Relaxed structures from a DFT study of the aqueous half-reaction [CrF2(H2O)4]⁺ + e⁻ ⇌ [CrF2(H2O)3] + H2O

They can include metastable forms and fragments. Learned potentials proposed many of the starting structures.

A dissolved species (1 Cr, 2 F, 6 H and 3 O atoms, quintet), relaxed in B3LYP-D4 in a continuum of water:
12
pbc="F F F"
Cr -0.682 -0.067 0.028
F -0.881 1.019 -1.558
F -0.622 -1.175 1.613
O -0.55 -1.793 -1.182
O 1.726 0.358 0.125
O -1.192 1.605 1.214
H -0.073 -2.561 -0.826
H -0.848 1.631 2.121
H 2.119 0.564 -0.738
H -0.227 -1.674 -2.09
H -1.015 2.482 0.835
H 2.247 -0.389 0.459

A dissolved species (1 Cr, 2 F, 4 H and 2 O atoms, quintet), relaxed in B3LYP-D4 in a continuum of water:
9
pbc="F F F"
Cr -0.035 -0.084 0.057
F -1.794 0.436 -0.5
F 1.727 -0.599 0.608
O -0.243 1.071 1.771
O 0.116 -1.333 -1.597
H -0.884 1.801 1.76
H 0.998 -1.554 -1.938
H 0.555 1.411 2.209
H -0.442 -1.149 -2.371

A dissolved species (1 Cr, 2 F, 8 H and 4 O atoms, quintet), relaxed in B3LYP-D4 in a continuum of water:
15
pbc="F F F"
Cr -0.001 0 0
F -0.677 -1.509 -1.023
F 0.676 1.507 1.022
O 1.903 -1.454 0.859
O -1.182 -0.612 1.695
O 1.184 0.613 -1.694
O -1.903 1.455 -0.857
H 2.135 -2.143 0.217
H -1.45 0.092 2.308
H -2.718 0.949 -1.002
H 1.462 -0.088 -2.305
H -1.991 -1.113 1.504
H 2.724 -0.95 0.977
H 1.987 1.121 -1.496
H -2.151 2.13 -0.205

A dissolved species with 12 outer waters (1 Cr, 2 F, 30 H and 15 O atoms, quintet), relaxed in B3LYP-D4 in a continuum of water:
48
pbc="F F F"
Cr -1.885 -0.138 -0.071
F -2.123 1.097 -1.599
F -2.065 -1.351 1.472
O -1.834 -1.785 -1.326
O 0.545 0.093 -0.092
O -2.085 1.471 1.246
H -1.333 -2.565 -0.981
H -1.464 1.442 2.031
H 0.938 0.387 -0.945
H -1.566 -1.689 -2.28
H -1.936 2.336 0.804
H 0.98 -0.76 0.145
O -0.44 -3.871 -0.234
H -0.303 -4.685 -0.741
H -1.092 -4.091 0.483
O 0.037 -1.403 3.091
H 0.728 -1.687 2.46
H -0.78 -1.422 2.54
O 1.182 3.64 -0.833
H 0.198 3.681 -0.81
H 1.416 3.222 0.029
O -0.7 1.095 -3.832
H 0.193 1.224 -3.441
H -1.289 1.143 -3.041
O -2.342 -3.965 1.666
H -2.312 -2.975 1.655
H -2.055 -4.217 2.557
O 1.521 -2.289 0.817
H 0.909 -2.96 0.426
H 2.419 -2.607 0.641
O -1.11 -1.576 -3.914
H -0.885 -0.61 -3.986
H -0.275 -2.045 -4.065
O -0.314 1.352 3.263
H 0.44 1.726 2.75
H -0.118 0.384 3.286
O -1.592 3.474 -0.63
H -2.216 4.171 -0.88
H -1.845 2.674 -1.156
O 4.26 1.582 2.12
H 4.338 0.821 2.717
H 4.789 1.334 1.345
O 1.615 2.111 1.446
H 2.548 1.901 1.678
H 1.288 1.337 0.924
O 1.588 1.401 -2.314
H 2.516 1.319 -2.58
H 1.511 2.273 -1.84

A dissolved species with 12 outer waters (1 Cr, 2 F, 30 H and 15 O atoms, quintet), relaxed in B3LYP-D4 in a continuum of water:
48
pbc="F F F"
Cr -0.87 -0.374 1.171
F -1.872 0.431 -0.314
F -0.105 -1.208 2.797
O -0.923 -2.197 0.183
O 1.469 0.038 0.415
O -1.029 1.449 2.158
H -0.329 -2.925 0.507
H -0.532 1.452 3.016
H 1.538 -0.038 -0.566
H -0.767 -2.148 -0.795
H -0.705 2.227 1.625
H 1.962 -0.713 0.807
O -0.495 2.112 -1.802
H -1.057 2.213 -2.604
H -1.021 1.498 -1.231
O -2.282 1.854 -3.935
H -1.865 1.676 -4.792
H -2.494 0.962 -3.563
O 0.775 -4.138 1.026
H 1.187 -4.584 0.27
H 1.47 -3.536 1.385
O 2.877 1.918 3.901
H 2.807 2.104 2.932
H 3.593 1.27 3.982
O -5.054 -2.08 -2.353
H -4.247 -1.522 -2.468
H -5.53 -1.999 -3.192
O 2.459 2.402 1.232
H 2.167 1.512 0.895
H 3.233 2.645 0.701
O 0.361 0.893 4.418
H 1.284 1.208 4.27
H 0.31 0.015 3.981
O 1.282 0.142 -2.309
H 2.005 0.385 -2.907
H 0.692 0.94 -2.237
O -2.779 -0.533 -2.606
H -2.018 -1.131 -2.776
H -2.558 -0.173 -1.713
O 2.245 -2.079 2.059
H 2.932 -2.1 2.742
H 1.416 -1.763 2.502
O -0.035 3.466 0.646
H -0.199 3.166 -0.273
H 0.907 3.233 0.814
O -0.416 -1.97 -2.49
H -0.064 -2.735 -2.968
H 0.277 -1.264 -2.538

A dissolved species with 12 outer waters (1 Cr, 2 F, 32 H and 16 O atoms, quintet), relaxed in B3LYP-D4 in a continuum of water:
51
pbc="F F F"
Cr -0.193 -0.035 -0.166
F -0.978 -1.406 -1.369
F 0.488 1.416 1.006
O 1.866 -1.356 0.517
O -1.408 -0.806 1.354
O 1.042 0.661 -1.759
O -2.064 1.686 -0.814
H 1.984 -2.212 0.032
H -1.534 -0.266 2.173
H -2.692 1.072 -1.248
H 0.748 1.578 -2.011
H -2.324 -1.07 1.078
H 2.573 -0.767 0.179
H 1.984 0.726 -1.455
H -2.454 1.929 0.06
O -0.141 3.029 -2.173
H -0.94 2.651 -1.726
H -0.422 3.235 -3.077
O -1.758 0.767 3.555
H -0.786 0.871 3.75
H -2.163 0.384 4.347
O 1.823 -1.581 3.231
H 1.894 -1.536 2.243
H 2.722 -1.766 3.541
O 1.557 -0.753 -4.121
H 2.521 -0.726 -4.219
H 1.372 -0.222 -3.312
O 3.497 0.628 -0.624
H 3.422 1.453 -0.078
H 4.347 0.67 -1.086
O 0.459 -3.008 -2.893
H 0.924 -2.33 -3.433
H -0.137 -2.459 -2.326
O -3.37 -0.531 -1.911
H -2.471 -0.948 -1.861
H -3.744 -0.77 -2.772
O -3.941 -1.454 0.598
H -3.921 -1.127 -0.333
H -4.567 -0.874 1.057
O 2.199 -3.657 -0.918
H 1.57 -3.493 -1.672
H 1.865 -4.453 -0.478
O 0.908 1.01 3.592
H 0.81 1.216 2.631
H 1.269 0.093 3.586
O -2.981 2.408 1.672
H -3.939 2.345 1.797
H -2.593 1.844 2.381
O 2.736 2.77 0.819
H 3.078 2.851 1.722
H 1.861 2.314 0.914

A dissolved species with 12 outer waters (1 Cr, 2 F, 32 H and 16 O atoms, quintet), relaxed in B3LYP-D4 in a continuum of water:
51
pbc="F F F"
Cr -0.514 -0.85 0.267
F -1.3 -2.07 -1.091
F 0.263 0.403 1.633
O 0.738 -2.752 1.293
O -2.158 -1.254 1.535
O 0.98 -0.402 -1.117
O -1.694 1.299 -0.755
H 1.426 -3.044 0.646
H -2.154 -0.67 2.323
H -2.254 0.782 -1.376
H 1.168 -1.12 -1.758
H -3.038 -1.087 1.112
H 1.237 -2.312 2.013
H 1.831 0.06 -0.908
H -2.312 1.618 -0.06
O -4.497 -0.409 0.407
H -4.318 0.501 0.745
H -5.356 -0.67 0.772
O 2.399 2.491 -2.894
H 2.154 1.931 -3.646
H 1.544 2.715 -2.453
O 4.4 -1.389 -0.227
H 5.211 -1.439 -0.754
H 4.028 -0.494 -0.41
O 1.624 2.602 0.938
H 1.101 1.828 1.249
H 1.115 2.929 0.164
O -1.78 0.921 3.22
H -0.904 0.872 2.767
H -1.605 1.127 4.149
O -3.438 1.946 1.31
H -3.822 2.819 1.479
H -2.904 1.712 2.108
O 0.762 -2.737 -2.575
H 0.597 -2.805 -3.526
H -0.119 -2.614 -2.139
O 2.615 -3.473 -0.607
H 3.252 -2.722 -0.54
H 2.066 -3.278 -1.394
O 0.167 3.137 -1.406
H -0.274 3.979 -1.592
H -0.562 2.48 -1.246
O -3.27 -0.58 -2.118
H -3.874 -0.558 -1.347
H -2.57 -1.216 -1.838
O 1.963 -1.006 3.141
H 1.355 -0.387 2.675
H 1.627 -1.053 4.048
O 3.221 1.061 -0.679
H 3.087 1.541 -1.531
H 2.785 1.642 -0.006
